Relaxed structures from a DFT study of interstitial Cl in amorphous In-Ga oxide (In:Ga = 1:5)

They can include metastable forms and reference structures, such as a clean host or a free molecule. Learned potentials proposed many of the starting structures, and made any amorphous part.

A periodic cell (ClGa60In12O108, charge -1), relaxed in r2SCAN:
181
Lattice="12.9771 0 0 0 12.9771 0 0 0 12.9771" pbc="T T T"
Ga 8.193 9.329 0.078
O 12.486 10.152 0.131
O 11.998 2.522 0.248
O 4.113 4.276 0.154
O 11.225 5.372 0.169
Ga 11.407 7.269 0.157
O 9.346 2.957 0.278
Ga 12.789 4.216 0.501
Ga 5.001 5.825 0.617
In 10.759 11.206 0.557
O 8.336 5.74 0.715
O 1.483 3.122 0.805
O 1.999 12.656 0.79
O 3.295 6.554 0.857
O 9.956 8.137 0.893
O 4.995 12.202 0.905
Ga 9.721 4.524 1.044
Ga 2.45 4.818 0.981
O 3.988 1.65 1.132
In 7.216 12.119 1.117
O 2.068 9.091 1.337
O 7.408 8.167 1.355
Ga 5.539 2.585 1.47
O 8.851 10.575 1.45
Ga 11.985 1.263 1.593
O 12.592 7.737 1.6
O 6.932 1.303 1.687
Ga 0.264 9.504 1.702
O 4.665 9.545 1.699
Cl 9.842 0.308 2.007
Ga 2.527 2.296 2.043
Ga 8.917 7.027 1.987
O 12.944 4.864 2.26
O 5.594 6.384 2.254
Ga 5.849 8.281 2.273
O 3.133 3.988 2.62
Ga 1.614 12.348 2.572
O 12.768 12.871 2.555
O 9.777 5.407 2.733
Ga 3.027 9.839 2.718
O 11.194 10.439 2.716
Ga 4.872 12.37 2.768
O 6.13 3.611 2.867
Ga 0.067 6.606 2.969
Ga 9.455 9.8 3.05
O 1.026 10.584 3.009
O 6.555 11.603 3.04
O 11.77 2.358 3.081
O 3.297 11.603 3.221
O 1.913 6.306 3.311
O 1.984 1.139 3.372
O 9.077 8.05 3.577
O 8.936 2.754 3.652
Ga 5.865 5.204 3.673
Ga 11.701 11.943 3.705
O 5.031 0.897 3.777
In 7.067 1.901 3.801
O 6.215 8.516 4.042
In 12.499 3.996 4.136
Ga 2.699 4.841 4.22
O 3.493 8.725 4.162
Ga 10.407 1.865 4.252
O 0.543 8.326 4.296
O 7.398 5.854 4.536
O 12.126 6.039 4.499
Ga 2.163 7.573 4.629
O 8.876 10.66 4.577
In 9.219 4.686 4.673
O 10.699 0.132 4.782
O 4.436 5.218 4.806
Ga 7.672 7.678 4.791
Ga 7.248 11.551 4.768
O 1.443 3.61 4.891
O 7.625 0.365 5.137
Ga 1.588 1.747 5.078
Ga 12.951 9.697 5.33
O 12.529 11.456 5.264
O 10.919 3.329 5.41
Ga 4.94 9.107 5.355
O 5.856 2.613 5.53
Ga 4.762 1.146 5.564
O 5.831 10.737 5.613
O 2.352 6.254 5.895
O 0.082 1.279 5.994
Ga 11.62 6.938 6.026
O 11.361 8.803 5.988
O 3.011 1.377 6.165
O 8.48 3.502 6.256
O 10.11 5.935 6.415
O 8.09 8.451 6.356
O 5.431 7.72 6.536
In 9.423 9.959 6.536
Ga 11.482 12.715 6.495
O 3.643 9.982 6.555
In 4.409 5.966 6.788
Ga 8.268 0.539 6.88
Ga 6.821 3.201 6.946
O 4.992 0.029 7.01
O 0.864 9.744 6.982
O 10.017 1.102 7.096
O 8.062 11.706 7.119
Ga 10.128 2.97 7.176
Ga 4.824 11.218 7.24
O 12.822 6.613 7.41
O 10.792 11.183 7.386
O 5.848 4.601 7.669
Ga 1.607 6.088 7.691
Ga 0.151 1.675 7.788
Ga 2.482 9.34 7.77
Ga 3.324 0.778 7.988
O 7.278 1.691 7.965
O 3.043 4.803 7.956
O 11.927 3.055 8.064
In 6.86 8.317 8.082
O 12.41 0.002 8.167
Ga 9.699 5.824 8.225
O 2.668 7.533 8.159
In 12.104 9.747 8.157
O 8.126 6.641 8.522
O 5.847 10.263 8.456
O 9.312 3.953 8.621
O 1.763 1.762 8.657
O 4.518 1.996 8.706
O 10.792 8.125 8.714
Ga 7.429 11.125 8.743
O 3.25 12.058 8.693
O 8.483 9.639 8.91
Ga 3.995 3.709 9.066
Ga 12.27 7.06 9.313
In 6.751 5.398 9.416
O 5.664 7.218 9.443
O 11.139 5.6 9.478
O 0.346 8.647 9.515
O 0.974 6.087 9.637
O 2.895 9.554 9.572
Ga 11.894 3.933 9.694
In 6.276 1.322 9.809
Ga 11.856 12.476 9.845
Ga 2.066 7.844 10.028
O 7.419 12.443 9.973
O 11.671 10.643 10.108
O 5.449 4.008 10.224
Ga 2.822 11.237 10.308
Ga 9.026 3.497 10.444
In 9.862 9.006 10.414
Ga 1.569 2.099 10.51
O 0.458 3.621 10.623
O 10.349 0.24 10.683
O 12.868 0.882 10.744
O 2.962 3.525 10.689
O 10.744 3.023 10.801
O 7.861 2.194 10.886
O 8.251 5.121 10.875
O 3.19 6.528 10.893
Ga 1.8 5.047 10.971
Ga 4.821 7.404 11.013
O 1.088 11.253 11.087
Ga 8.803 12.348 11.185
Ga 0.005 9.574 11.307
O 5.005 1.361 11.53
O 11.579 8.059 11.454
O 2.307 0.795 11.553
O 8.316 8.114 11.59
Ga 11.371 1.54 11.741
O 1.397 8.342 11.749
O 3.95 11.537 11.727
Ga 4.834 3.213 11.783
O 9.435 10.666 11.844
Ga 7.845 6.418 12.106
O 4.272 8.752 12.137
O 5.959 6.424 12.151
Ga 0.871 12.704 12.267
O 8.185 0.226 12.645
Ga 3.818 0.276 12.662
O 1.119 5.369 12.674
O 6.745 10.487 12.727
Ga 7.817 2.07 12.866
O 6.37 3.262 12.942
Ga 4.912 10.402 12.904
Ga 2.702 8.044 12.968
O 11.98 12.952 12.974

A periodic cell (ClGa60In12O108, charge -1), relaxed in HSE06:
181
Lattice="12.9771 0 0 0 12.9771 0 0 0 12.9771" pbc="T T T"
O 4.114 4.28 0.121
Ga 8.191 9.325 0.107
O 11.989 2.54 0.248
O 11.221 5.4 0.196
Ga 11.389 7.299 0.194
O 12.499 10.189 0.154
O 9.332 2.976 0.282
Ga 12.781 4.228 0.504
Ga 4.98 5.828 0.612
In 10.766 11.22 0.556
O 8.338 5.757 0.709
O 1.474 3.112 0.812
O 3.273 6.539 0.837
O 2.015 12.664 0.789
Ga 2.451 4.792 0.937
O 5.001 12.206 0.904
Ga 9.712 4.541 1.04
O 9.946 8.15 0.953
O 3.995 1.656 1.127
In 7.213 12.112 1.114
O 7.402 8.171 1.384
O 2.069 9.076 1.361
Ga 5.556 2.554 1.482
O 8.855 10.584 1.451
Ga 11.992 1.275 1.588
O 12.589 7.756 1.623
O 6.942 1.283 1.709
Ga 0.272 9.518 1.707
O 4.661 9.538 1.702
Cl 9.862 0.314 1.974
Ga 2.536 2.3 2.037
Ga 8.9 7.023 2.007
O 5.58 6.378 2.246
O 12.955 4.872 2.256
Ga 5.839 8.277 2.287
O 3.133 3.999 2.59
Ga 1.628 12.359 2.566
O 12.786 12.896 2.557
O 9.741 5.394 2.741
Ga 3.027 9.841 2.728
O 11.192 10.457 2.71
Ga 4.877 12.366 2.763
O 6.133 3.588 2.874
Ga 0.081 6.608 2.964
Ga 9.465 9.792 3.038
O 1.032 10.604 2.996
O 6.552 11.592 3.03
O 11.766 2.373 3.071
O 3.303 11.604 3.212
O 1.914 6.323 3.329
O 2.003 1.149 3.371
O 9.066 8.053 3.59
O 8.931 2.728 3.684
Ga 5.876 5.193 3.652
Ga 11.735 11.943 3.695
O 5.039 0.882 3.783
In 7.072 1.876 3.809
In 12.501 4.001 4.125
O 6.198 8.483 4.058
Ga 10.423 1.862 4.25
Ga 2.704 4.844 4.187
O 3.49 8.736 4.175
O 0.556 8.344 4.341
O 7.397 5.848 4.53
O 12.133 6.038 4.481
Ga 2.166 7.581 4.647
O 8.869 10.643 4.568
In 9.208 4.667 4.671
O 10.721 0.13 4.761
O 4.443 5.186 4.781
Ga 7.67 7.672 4.801
Ga 7.242 11.528 4.751
O 1.447 3.618 4.859
O 7.613 0.333 5.143
Ga 1.605 1.758 5.074
O 12.528 11.449 5.263
O 10.926 3.332 5.399
Ga 4.935 9.087 5.373
Ga 12.935 9.692 5.38
O 5.881 2.588 5.535
Ga 4.766 1.142 5.564
O 5.834 10.715 5.609
O 2.395 6.265 5.902
O 0.107 1.282 5.986
Ga 11.616 6.934 6.001
O 11.344 8.789 5.977
O 3.025 1.398 6.166
O 8.493 3.513 6.27
O 10.113 5.93 6.398
O 8.08 8.459 6.363
In 9.43 9.946 6.508
Ga 11.473 12.698 6.482
O 5.422 7.701 6.558
O 3.644 9.979 6.572
In 4.447 5.919 6.745
Ga 8.262 0.508 6.879
Ga 6.838 3.181 6.95
O 4.971 0.013 7
O 0.839 9.777 7.029
O 10.006 1.089 7.061
O 8.077 11.682 7.141
Ga 10.135 2.95 7.163
Ga 4.844 11.205 7.228
O 12.846 6.614 7.363
O 10.791 11.162 7.361
O 5.874 4.586 7.663
Ga 1.644 6.103 7.682
Ga 0.151 1.663 7.776
Ga 2.471 9.369 7.789
Ga 3.33 0.773 7.987
O 7.279 1.667 7.962
O 3.082 4.82 7.952
O 11.917 3.033 8.056
In 6.866 8.31 8.091
O 12.38 0.007 8.155
Ga 9.679 5.788 8.197
O 2.637 7.57 8.174
In 12.095 9.778 8.205
O 5.859 10.26 8.448
O 8.114 6.611 8.49
O 1.759 1.748 8.647
O 9.327 3.931 8.621
O 4.528 1.989 8.707
O 10.803 8.156 8.729
O 3.239 12.069 8.71
Ga 7.441 11.106 8.762
O 8.465 9.612 8.961
Ga 3.993 3.698 9.067
Ga 12.284 7.046 9.207
In 6.735 5.404 9.412
O 11.143 5.605 9.426
O 5.697 7.234 9.477
O 0.318 8.63 9.542
O 0.972 6.073 9.597
O 2.869 9.571 9.589
Ga 11.881 3.932 9.671
In 6.284 1.309 9.81
Ga 11.848 12.504 9.847
Ga 2.045 7.858 10.034
O 7.432 12.439 9.975
O 11.681 10.678 10.116
O 5.438 4.021 10.223
Ga 2.815 11.25 10.321
Ga 9.02 3.506 10.444
In 9.865 9.005 10.439
Ga 1.564 2.097 10.494
O 0.45 3.616 10.583
O 10.349 0.262 10.701
O 12.864 0.896 10.728
O 2.945 3.527 10.665
O 10.74 3.046 10.807
O 7.851 2.207 10.882
Ga 1.785 5.042 10.937
O 8.232 5.129 10.864
O 3.173 6.54 10.878
Ga 4.804 7.404 11.018
O 1.09 11.255 11.109
Ga 8.809 12.359 11.195
Ga 12.97 9.574 11.333
O 4.996 1.362 11.512
O 11.543 8.137 11.527
O 2.293 0.806 11.559
O 8.339 8.115 11.628
Ga 11.387 1.563 11.735
O 3.949 11.54 11.736
Ga 4.851 3.207 11.779
O 1.388 8.345 11.763
O 9.449 10.69 11.853
Ga 7.83 6.421 12.103
O 4.262 8.752 12.144
O 5.947 6.437 12.162
Ga 0.876 12.703 12.278
O 8.157 0.231 12.642
O 1.114 5.339 12.646
Ga 3.813 0.278 12.66
O 6.744 10.478 12.744
Ga 7.824 2.071 12.86
Ga 4.912 10.401 12.909
O 6.365 3.234 12.952
Ga 2.695 8.05 12.975
O 12.003 12.97 12.97
